Relaxed surfaces of MoRu3 (P63/mmc)

Miller indices refer to the conventional cell with roughly a = 5.5 Å, c = 4.3 Å. A slab's termination, or an adsorbate's site, needn't be the most stable one. Unless it was free, the lattice is the bulk crystal's, which may come from another functional.

A (0001) slab (4 Mo and 12 Ru atoms), relaxed in RPBE:
16
Lattice="5.519 0 0 -2.7595 4.7796 0 0 0 21.1406" pbc="T T F"
Ru 1.384 0.799 7.352
Ru 4.135 0.799 7.352
Mo 0 3.186 7.436
Ru 2.759 3.181 7.352
Mo 2.759 1.593 9.391
Ru 0 1.61 9.452
Ru -1.365 3.975 9.452
Ru 1.365 3.975 9.452
Ru 1.394 0.805 11.688
Ru 4.125 0.805 11.688
Ru 2.759 3.169 11.688
Mo 0 3.186 11.75
Mo 2.759 1.593 13.704
Ru 0 1.598 13.789
Ru -1.375 3.98 13.789
Ru 1.375 3.98 13.789

A (0001) slab with H added as an adsorbate (1 H, 12 Mo and 36 Ru atoms), relaxed in RPBE with the first 24 atoms held:
49
Lattice="0 9.5592 0 -8.2785 4.7796 0 0 0 21.1406" pbc="T T F"
Ru -1.384 0.799 6.102
Ru -2.759 3.181 6.102
Ru -6.894 5.579 6.102
Ru -4.144 5.579 6.102
Ru -1.375 5.579 6.102
Ru -5.519 7.961 6.102
Ru 0 7.961 6.102
Ru -6.903 10.358 6.102
Ru -4.135 10.358 6.102
Mo -5.519 3.186 6.186
Mo 0 3.186 6.186
Mo -2.759 7.966 6.186
Mo -2.759 1.593 8.141
Mo -5.519 6.373 8.141
Mo 0 6.373 8.141
Ru 0 1.61 8.202
Ru -6.884 3.975 8.202
Ru -4.154 3.975 8.202
Ru -1.365 3.975 8.202
Ru -2.759 6.39 8.202
Ru -6.913 8.754 8.202
Ru -4.125 8.754 8.202
Ru -1.394 8.754 8.202
Ru -5.519 11.169 8.202
Ru -2.755 3.166 10.426
Ru -1.365 5.582 10.434
Ru -5.519 7.95 10.423
Ru -0.004 7.946 10.426
Ru -6.912 10.358 10.438
Ru -4.126 10.358 10.438
Ru -1.394 10.362 10.434
Mo -0.003 3.185 10.495
Ru -6.889 5.573 10.451
Ru -4.149 5.573 10.451
Mo -2.757 7.965 10.495
Mo -5.519 12.744 10.512
Mo -2.765 1.597 12.447
Mo -8.273 11.156 12.447
Ru -0.013 1.603 12.538
Ru -1.38 3.984 12.536
Mo -5.519 6.373 12.465
Ru -2.746 6.383 12.538
Ru -6.907 8.75 12.535
Ru -4.131 8.75 12.535
Ru -1.379 8.764 12.536
Ru -5.519 11.144 12.541
Ru -4.146 3.969 12.569
Ru -6.892 13.528 12.569
H -5.519 4.688 13.654

A (0001) slab with H added as an adsorbate (1 H, 12 Mo and 36 Ru atoms), relaxed in RPBE with the first 24 atoms held:
49
Lattice="0 9.5592 0 -8.2785 4.7796 0 0 0 21.1406" pbc="T T F"
Ru -1.384 0.799 6.102
Ru -2.759 3.181 6.102
Ru -6.894 5.579 6.102
Ru -4.144 5.579 6.102
Ru -1.375 5.579 6.102
Ru -5.519 7.961 6.102
Ru 0 7.961 6.102
Ru -6.903 10.358 6.102
Ru -4.135 10.358 6.102
Mo -5.519 3.186 6.186
Mo 0 3.186 6.186
Mo -2.759 7.966 6.186
Mo -2.759 1.593 8.141
Mo -5.519 6.373 8.141
Mo 0 6.373 8.141
Ru 0 1.61 8.202
Ru -6.884 3.975 8.202
Ru -4.154 3.975 8.202
Ru -1.365 3.975 8.202
Ru -2.759 6.39 8.202
Ru -6.913 8.754 8.202
Ru -4.125 8.754 8.202
Ru -1.394 8.754 8.202
Ru -5.519 11.169 8.202
Ru -2.762 3.172 10.436
Ru -6.885 5.581 10.436
Ru -4.156 5.586 10.431
Ru -1.369 5.585 10.436
Ru 0 7.947 10.431
Ru -5.517 7.952 10.436
Ru -6.91 10.365 10.436
Ru -4.123 10.365 10.431
Ru -1.393 10.361 10.436
Mo -5.519 3.186 10.493
Mo 0 3.186 10.513
Mo -2.76 7.966 10.493
Mo -2.759 1.593 12.451
Ru -4.144 3.983 12.531
Mo -5.52 6.373 12.451
Ru -2.762 6.377 12.531
Mo 0 6.372 12.451
Ru -4.135 8.762 12.531
Ru -1.382 8.759 12.531
Ru -5.517 11.156 12.531
Ru -6.896 13.538 12.531
Ru 0 1.59 12.573
Ru -1.383 3.985 12.573
Ru -6.896 8.764 12.573
H -0.001 3.186 13.626

A (0001) slab with H added as an adsorbate (1 H, 12 Mo and 36 Ru atoms), relaxed in RPBE with the first 24 atoms held:
49
Lattice="0 9.5592 0 -8.2785 4.7796 0 0 0 21.1406" pbc="T T F"
Ru -1.384 0.799 6.102
Ru -2.759 3.181 6.102
Ru -6.894 5.579 6.102
Ru -4.144 5.579 6.102
Ru -1.375 5.579 6.102
Ru -5.519 7.961 6.102
Ru 0 7.961 6.102
Ru -6.903 10.358 6.102
Ru -4.135 10.358 6.102
Mo -5.519 3.186 6.186
Mo 0 3.186 6.186
Mo -2.759 7.966 6.186
Mo -2.759 1.593 8.141
Mo -5.519 6.373 8.141
Mo 0 6.373 8.141
Ru 0 1.61 8.202
Ru -6.884 3.975 8.202
Ru -4.154 3.975 8.202
Ru -1.365 3.975 8.202
Ru -2.759 6.39 8.202
Ru -6.913 8.754 8.202
Ru -4.125 8.754 8.202
Ru -1.394 8.754 8.202
Ru -5.519 11.169 8.202
Ru -2.76 3.169 10.435
Ru -4.153 5.585 10.435
Ru -1.365 5.584 10.435
Ru -5.518 7.949 10.435
Ru -6.914 10.363 10.435
Ru -4.125 10.365 10.435
Ru -1.389 0.802 10.455
Mo -5.517 3.185 10.47
Mo 0 3.188 10.47
Ru -6.889 5.582 10.455
Mo -2.761 7.965 10.47
Ru 0 7.955 10.455
Mo -2.766 1.597 12.452
Ru -4.147 3.981 12.53
Ru -1.374 3.977 12.53
Mo -5.513 6.376 12.452
Ru -2.757 6.38 12.53
Mo 0 6.365 12.452
Ru -6.904 8.757 12.53
Ru -4.132 8.761 12.53
Ru -5.521 11.16 12.53
Ru 0 1.627 12.579
Ru -6.87 3.966 12.579
Ru -1.409 8.746 12.579
H 0 0 13.54

A (0001) slab with CO added as an adsorbate (1 C, 12 Mo, 1 O and 36 Ru atoms), relaxed in RPBE with the first 24 atoms held:
50
Lattice="0 9.5592 0 -8.2785 4.7796 0 0 0 21.1406" pbc="T T F"
Ru -1.384 0.799 6.102
Ru -2.759 3.181 6.102
Ru -6.894 5.579 6.102
Ru -4.144 5.579 6.102
Ru -1.375 5.579 6.102
Ru -5.519 7.961 6.102
Ru 0 7.961 6.102
Ru -6.903 10.358 6.102
Ru -4.135 10.358 6.102
Mo -5.519 3.186 6.186
Mo 0 3.186 6.186
Mo -2.759 7.966 6.186
Mo -2.759 1.593 8.141
Mo -5.519 6.373 8.141
Mo 0 6.373 8.141
Ru 0 1.61 8.202
Ru -6.884 3.975 8.202
Ru -4.154 3.975 8.202
Ru -1.365 3.975 8.202
Ru -2.759 6.39 8.202
Ru -6.913 8.754 8.202
Ru -4.125 8.754 8.202
Ru -1.394 8.754 8.202
Ru -5.519 11.169 8.202
Ru -1.394 0.807 10.432
Ru -2.758 3.169 10.431
Ru -6.883 5.588 10.431
Ru -4.154 5.588 10.431
Ru -1.364 5.586 10.432
Ru -5.518 7.95 10.432
Ru -0.001 7.948 10.431
Ru -6.915 10.365 10.431
Ru -4.122 10.365 10.431
Mo -5.518 3.187 10.525
Mo 0 3.188 10.484
Mo -2.759 7.967 10.484
Mo -2.736 1.582 12.45
Ru -1.375 3.978 12.526
Ru -8.273 6.382 12.526
Mo -5.518 6.401 12.45
Ru -2.762 6.383 12.527
Mo -0.022 6.361 12.45
Ru -6.906 8.764 12.527
Ru -4.13 8.764 12.526
Ru -1.383 8.757 12.526
Ru -6.916 3.995 12.61
Ru -4.12 3.995 12.609
Ru -5.518 11.134 12.609
C -5.519 3.189 13.98
O -5.516 3.189 15.188
